Relaxed structures: P-3m1 TiSe2(0001) on I41/a ZrGeO4(112)

4 cells of TiSe2(0001) on 1 of ZrGeO4(112), with [1-100] along [11-1]; the film is strained by +2.6% and −2.9% in the plane and +0.9% along its normal. The learned potential PET-MAD placed the film on the substrate, for up to three pairs of terminations. DFT then relaxed up to 6 Å on each side of the interface, with the rest of the substrate held and the rest of the film rigid, and the same atoms of each slab alone.

The interface (14 Ge, 56 O, 16 Se, 8 Ti and 14 Zr atoms), relaxed in r2SCAN+rVV10:
108
Lattice="6.3002 0 0 0 6.8852 0 0 0 44.8" pbc="T T F"
O 2.781 5.825 6.99
O 4.797 3.3 7.257
O 2.564 1.797 7.444
O 5.276 0.251 7.609
Ge 4.366 1.778 7.983
O 0.514 4.761 7.953
Zr 4.368 5.178 8.031
Zr 1.405 6.76 8.104
Ge 1.464 3.248 8.191
O 0.6 1.878 8.841
O 2.828 3.955 9.015
O 3.119 6.642 9.275
O 4.497 2.036 9.778
O 0.571 6.582 10.132
O 4.802 4.833 10.151
O 0.93 3.618 10.769
Zr 6.295 1.692 10.93
Ge 3.18 0.02 11.006
Zr 3.206 3.439 10.998
Ge 0.026 5.118 10.975
O 2.242 1.506 11.174
O 2.653 5.379 11.727
O 4.744 0.342 11.763
O 4.983 3.117 12.11
O 0.144 5.487 12.704
O 0.373 1.398 13.056
O 2.476 3.233 13.103
O 2.829 0.21 13.644
Zr 5.076 0 13.848
Ge 1.926 1.721 13.848
Ge 5.076 3.443 13.848
Zr 1.926 5.164 13.848
O 4.172 4.954 14.051
O 4.526 1.931 14.592
O 0.329 3.766 14.639
O 0.558 6.562 14.991
O 2.025 2.045 15.588
O 2.254 4.841 15.939
O 4.357 6.675 15.986
O 4.71 3.652 16.527
Ge 0.657 0 16.731
Zr 3.807 1.721 16.731
Zr 0.657 3.443 16.731
Ge 3.807 5.164 16.731
O 6.053 1.512 16.934
O 2.21 0.323 17.522
O 0.107 5.374 17.476
O 2.439 3.119 17.874
O 3.906 5.487 18.471
O 4.135 1.398 18.822
O 6.238 3.233 18.869
O 0.291 0.21 19.41
Zr 2.538 0 19.614
Ge 5.688 1.721 19.614
Ge 2.538 3.443 19.614
Zr 5.688 5.164 19.614
O 1.635 4.954 19.817
O 1.988 1.931 20.359
O 4.091 3.766 20.405
O 4.32 6.562 20.757
O 5.736 2.032 21.351
O 6.031 4.854 21.699
O 1.83 6.676 21.732
O 2.196 3.622 22.282
Zr 1.195 1.721 22.477
Zr 4.472 3.496 22.539
Ge 1.309 5.147 22.48
Ge 4.496 6.807 22.487
O 3.587 1.432 22.892
O 5.992 0.307 23.288
O 3.885 5.372 23.285
O 6.212 3.145 23.657
O 1.365 5.453 24.188
O 1.615 1.312 24.478
O 3.777 3.225 24.634
Ge 3.298 1.577 24.821
O 4.055 0.156 25.411
Ge 0.051 3.412 25.484
Zr 2.988 5.112 25.514
Zr 0.101 6.848 25.459
O 5.396 4.908 25.804
O 5.816 1.859 26.072
O 1.687 3.622 26.075
O 1.701 6.355 26.466
Se 3.089 1.564 28.776
Se 6.24 3.293 28.82
Se 3.109 4.99 28.783
Se 6.215 6.729 28.81
Ti 1.009 1.572 30.306
Ti 4.163 3.272 30.332
Ti 0.989 5.005 30.32
Ti 4.14 6.736 30.322
Se 5.228 1.558 31.842
Se 2.076 3.29 31.836
Se 5.218 5.011 31.843
Se 2.068 6.728 31.832
Se 3.184 1.573 34.883
Se 0.034 3.295 34.883
Se 3.184 5.016 34.883
Se 0.034 6.737 34.883
Ti 1.104 1.562 36.407
Ti 4.254 3.283 36.407
Ti 1.104 5.004 36.407
Ti 4.254 6.726 36.407
Se 5.329 1.572 37.928
Se 2.179 3.294 37.928
Se 5.329 5.015 37.928
Se 2.179 6.736 37.928

The strained slab of P-3m1 TiSe2(0001) alone (16 Se and 8 Ti atoms), relaxed in r2SCAN+rVV10:
24
Lattice="6.3002 0 0 0 6.8852 0 0 0 22.4" pbc="T T F"
Se 3.117 1.578 6.56
Se 6.268 3.3 6.559
Se 3.118 5.021 6.56
Se 6.268 6.742 6.56
Ti 1.038 1.575 8.087
Ti 4.188 3.296 8.084
Ti 1.038 5.018 8.085
Ti 4.189 6.739 8.086
Se 5.256 1.578 9.606
Se 2.106 3.299 9.606
Se 5.256 5.02 9.606
Se 2.106 6.741 9.606
Se 3.193 1.577 12.671
Se 0.043 3.299 12.671
Se 3.193 5.02 12.671
Se 0.043 6.741 12.671
Ti 1.112 1.566 14.195
Ti 4.262 3.287 14.195
Ti 1.112 5.008 14.195
Ti 4.262 6.73 14.195
Se 5.337 1.577 15.716
Se 2.187 3.298 15.716
Se 5.337 5.019 15.716
Se 2.187 6.74 15.716
